Relaxed point defects in Nb2Zr4Al9Sc2Mg2 (R-3m)

Each is one defect in a periodic cell, named by the atoms that it adds and removes. Nearby atoms may have rearranged, and its site needn't be the most stable one. Unless it was free, the lattice is the bulk crystal's, which may come from another functional.

One Sc vacancy (Al27Mg6Nb6Sc5Zr12), relaxed in r2SCAN:
56
Lattice="-8.0739 4.6614 0 8.0739 4.6614 0 -2.6913 -1.5538 -13.9767" pbc="T T T"
Zr -0.009 -0.005 -13.947
Zr -2.691 4.671 -13.948
Zr 2.7 4.657 -13.948
Nb -5.381 3.107 -12.784
Nb 0 3.109 -12.784
Nb 5.383 3.108 -12.647
Al -4.025 0.823 -11.461
Al -1.357 0.823 -11.46
Al -8.04 3.075 -11.46
Al 2.658 3.075 -11.46
Al -4.082 5.426 -11.46
Al -1.299 5.425 -11.461
Al 1.375 0.794 -11.438
Al -2.69 3.074 -11.438
Al 1.317 5.456 -11.438
Sc -5.381 3.107 -9.75
Sc 0 3.109 -9.75
Mg -0.014 -0.008 -9.227
Mg -2.69 4.68 -9.228
Mg 2.707 4.653 -9.228
Zr -2.69 1.485 -8.6
Zr 2.752 1.589 -8.6
Zr -0.059 6.251 -8.6
Al -5.396 1.559 -7.007
Al 0.014 1.558 -7.007
Al -6.718 3.894 -7.007
Al -4.034 3.872 -7.007
Al -1.348 3.871 -7.007
Al 1.337 3.893 -7.007
Al -1.327 -0.766 -6.907
Al 4.024 3.895 -6.911
Al -2.689 6.199 -6.911
Zr -2.69 1.543 -5.392
Zr 2.7 1.559 -5.39
Zr -0.009 6.222 -5.392
Mg -5.386 3.11 -4.762
Mg 0 3.104 -4.762
Mg 5.386 3.11 -4.716
Sc 0.006 0.003 -4.166
Sc -2.692 4.655 -4.22
Sc 2.686 4.664 -4.22
Al -4.008 2.314 -2.529
Al -1.372 2.315 -2.525
Al 1.373 2.314 -2.524
Al 4.006 2.313 -2.517
Al -5.383 4.693 -2.524
Al 0 4.695 -2.529
Al 5.384 4.697 -2.513
Al -1.314 6.976 -2.513
Al 1.319 6.977 -2.525
Nb -2.691 4.661 -1.22
Nb 2.691 4.662 -1.22
Nb 0.001 0 -1.129
Zr -5.383 3.108 -0.018
Zr 0 3.107 -0.018
Zr 5.384 3.108 -0.014

One Mg vacancy (Al27Mg5Nb6Sc6Zr12, net moment 5.4 μB), relaxed in r2SCAN:
56
Lattice="-8.0739 4.6614 0 8.0739 4.6614 0 -2.6913 -1.5538 -13.9767" pbc="T T T"
Zr 0.011 0.006 -13.971
Zr 2.691 4.649 -13.971
Zr -2.702 4.668 -13.971
Nb -5.382 3.11 -12.778
Nb 0.002 3.107 -12.778
Nb 5.381 3.107 -12.776
Al -4.011 0.793 -11.449
Al -1.372 0.793 -11.448
Al 1.371 0.792 -11.443
Al -8.073 3.077 -11.448
Al -2.691 3.081 -11.442
Al 2.691 3.074 -11.45
Al -4.066 5.455 -11.45
Al -1.319 5.453 -11.449
Al 1.323 5.452 -11.442
Sc -5.383 3.106 -9.745
Sc -0.001 3.108 -9.745
Sc 5.384 3.108 -9.741
Mg -0.024 -0.014 -9.197
Mg 2.716 4.646 -9.197
Mg -2.692 4.691 -9.197
Zr 2.693 1.555 -8.555
Zr -2.691 1.552 -8.547
Zr -0.001 6.216 -8.547
Al -0.005 1.549 -6.976
Al -6.735 3.883 -6.976
Al -4.038 3.896 -6.976
Al -1.347 3.893 -6.976
Al 1.355 3.878 -6.976
Al 2.698 6.21 -6.976
Al 4.063 3.867 -6.862
Al 6.701 3.869 -6.862
Al -2.694 6.246 -6.862
Zr 2.679 1.547 -5.4
Zr -2.692 1.566 -5.402
Zr 0.01 6.208 -5.402
Mg -5.383 3.108 -4.75
Mg 0 3.107 -4.75
Sc 0 0 -4.228
Sc -2.69 4.66 -4.229
Sc 2.691 4.663 -4.229
Al 4.039 2.332 -2.645
Al 5.383 4.66 -2.646
Al -1.347 6.993 -2.646
Al -4.006 2.301 -2.538
Al -1.376 2.301 -2.538
Al 1.387 2.319 -2.539
Al -5.372 4.703 -2.539
Al -0.011 4.703 -2.538
Al 1.305 6.98 -2.538
Nb -0.006 -0.004 -1.237
Nb -2.691 4.668 -1.237
Nb 2.697 4.658 -1.237
Zr 5.383 3.108 -0.058
Zr -5.383 3.108 -0.031
Zr 0.001 3.107 -0.031

One Zr vacancy (Al27Mg6Nb6Sc6Zr11), relaxed in r2SCAN:
56
Lattice="-8.0739 4.6614 0 8.0739 4.6614 0 -2.6913 -1.5538 -13.9767" pbc="T T T"
Zr -5.384 0.01 -13.965
Zr -2.683 4.656 -13.965
Nb -5.384 3.108 -12.755
Nb -0.001 3.107 -12.755
Nb 5.383 3.108 -12.754
Al 1.36 0.785 -11.521
Al 2.691 3.088 -11.517
Al -4.055 5.448 -11.517
Al -4.01 0.791 -11.429
Al -1.371 0.792 -11.432
Al -8.073 3.078 -11.432
Al -2.692 3.076 -11.43
Al -1.32 5.454 -11.429
Al 1.318 5.453 -11.43
Sc 0.038 3.085 -9.728
Sc 5.342 3.084 -9.728
Sc -5.383 3.152 -9.728
Mg 0.018 0.01 -9.205
Mg 2.691 4.64 -9.203
Mg -2.71 4.671 -9.203
Zr -2.692 1.553 -8.582
Zr -0.001 6.215 -8.582
Al -5.383 1.568 -6.989
Al -1.334 3.877 -6.989
Al 6.716 3.877 -6.992
Al -0.071 1.542 -6.937
Al -6.773 3.829 -6.937
Al -3.991 3.828 -6.935
Al 1.32 3.952 -6.935
Al 4.062 3.951 -6.937
Al -2.621 6.204 -6.937
Zr 2.692 1.554 -5.634
Zr -2.691 1.553 -5.349
Zr -0.001 6.216 -5.349
Mg 5.378 3.105 -4.753
Mg -5.383 3.114 -4.75
Mg 0.006 3.104 -4.75
Sc 0.017 0.01 -4.242
Sc 2.69 4.644 -4.243
Sc -2.707 4.669 -4.243
Al -4.008 2.319 -2.531
Al -1.372 2.313 -2.53
Al 1.374 2.313 -2.534
Al 4.005 2.312 -2.544
Al -5.384 4.695 -2.534
Al 0.005 4.692 -2.531
Al 5.378 4.696 -2.538
Al -1.318 6.971 -2.538
Al 1.317 6.978 -2.53
Nb -0.002 -0.001 -1.207
Nb -2.691 4.662 -1.207
Nb 2.692 4.661 -1.207
Zr 2.682 1.549 -0.001
Zr -5.383 3.108 -0.02
Zr 0 3.107 -0.02
Zr 5.382 3.107 -0.048

One Nb vacancy (Al27Mg6Nb5Sc6Zr12, net moment 1.6 μB), relaxed in r2SCAN:
56
Lattice="-8.0739 4.6614 0 8.0739 4.6614 0 -2.6913 -1.5538 -13.9767" pbc="T T T"
Zr -0.007 -0.005 -13.896
Zr -2.69 1.553 -13.943
Zr 2.694 1.555 -13.936
Zr -2.689 4.669 -13.895
Zr 2.699 4.659 -13.895
Zr 0 6.216 -13.943
Nb -5.382 3.109 -12.716
Nb 0.002 3.107 -12.716
Sc 5.383 3.107 -12.452
Al 1.366 0.788 -11.374
Al -4.043 0.867 -11.395
Al -1.338 0.866 -11.396
Al -7.993 3.069 -11.396
Al -2.689 3.085 -11.374
Al 2.613 3.068 -11.393
Al -4.11 5.389 -11.393
Al -1.27 5.388 -11.395
Al 1.327 5.451 -11.374
Sc -5.38 3.106 -9.697
Sc 0 3.11 -9.697
Mg -0.036 -0.021 -9.178
Mg 2.729 4.64 -9.177
Mg -2.691 4.705 -9.177
Zr -2.689 1.499 -8.537
Zr 2.737 1.58 -8.541
Zr -0.046 6.244 -8.537
Al 0.014 1.557 -6.962
Al -6.718 3.895 -6.962
Al -4.034 3.875 -6.957
Al -1.347 3.875 -6.957
Al 1.339 3.891 -6.957
Al 2.683 6.218 -6.957
Al 6.742 3.892 -6.855
Al 4.021 3.888 -6.849
Al -2.696 6.199 -6.849
Zr -2.694 1.544 -5.353
Zr -0.01 6.217 -5.353
Zr 2.704 1.561 -5.345
Mg -5.384 3.108 -4.708
Mg 0.001 3.106 -4.708
Mg 5.385 3.109 -4.656
Sc -2.691 4.655 -4.154
Sc 2.686 4.664 -4.154
Sc 0.006 0.003 -4.135
Al -4.004 2.313 -2.477
Al -1.361 2.301 -2.469
Al 1.363 2.3 -2.471
Al 4.004 2.311 -2.463
Al -5.4 4.691 -2.471
Al 0.001 4.698 -2.477
Al 5.403 4.695 -2.456
Al -1.306 6.992 -2.456
Al 1.313 6.993 -2.469
Nb -2.69 4.661 -1.16
Nb 2.692 4.662 -1.16
Nb 0.003 0.001 -1.148

One Al vacancy (Al26Mg6Nb6Sc6Zr12, net moment 6.9 μB), relaxed in r2SCAN:
56
Lattice="-8.0739 4.6614 0 8.0739 4.6614 0 -2.6913 -1.5538 -13.9767" pbc="T T T"
Zr 0.004 0.002 -13.955
Zr 2.69 4.655 -13.963
Zr -2.693 4.661 -13.944
Nb -0.002 3.116 -12.757
Nb 5.382 3.116 -12.775
Nb -5.381 3.116 -12.745
Al -4.009 0.81 -11.453
Al -1.374 0.812 -11.45
Al -8.07 3.09 -11.451
Al 2.687 3.09 -11.454
Al 1.371 0.809 -11.448
Al -2.691 3.109 -11.388
Al -4.062 5.473 -11.427
Al -1.321 5.471 -11.425
Al 1.321 5.468 -11.448
Sc 5.382 3.171 -9.802
Sc -5.358 3.146 -9.725
Sc -0.024 3.146 -9.728
Mg -0.008 0.011 -9.224
Mg 2.699 4.672 -9.224
Mg -2.691 4.826 -9.106
Zr -2.691 1.571 -8.557
Zr 2.607 1.572 -8.587
Zr 0.086 6.233 -8.584
Al -5.328 1.554 -6.988
Al -0.055 1.554 -6.988
Al 4.048 3.775 -7.042
Al -6.728 3.885 -6.988
Al 1.346 3.885 -6.988
Al -1.357 8.436 -7.043
Al -4.025 3.994 -6.934
Al -1.357 3.994 -6.934
Zr -2.692 1.536 -5.42
Zr 2.605 1.536 -5.393
Zr 0.084 6.197 -5.39
Mg -2.691 7.605 -4.87
Mg -5.375 3.097 -4.753
Mg -0.008 3.097 -4.752
Sc -8.098 4.623 -4.252
Sc -2.691 4.599 -4.174
Sc 2.715 4.623 -4.249
Al 5.382 4.66 -2.589
Al -4.061 6.959 -2.552
Al -4.009 2.295 -2.526
Al -1.374 2.297 -2.524
Al 1.371 2.301 -2.528
Al -5.387 4.679 -2.526
Al 0.005 4.679 -2.523
Al -1.32 6.958 -2.55
Al 1.32 6.96 -2.528
Nb -8.076 4.653 -1.232
Nb -2.69 4.653 -1.201
Nb 2.693 4.653 -1.219
Zr -5.386 3.105 -0.021
Zr 0.002 3.114 -0.014
Zr 5.384 3.109 -0.033
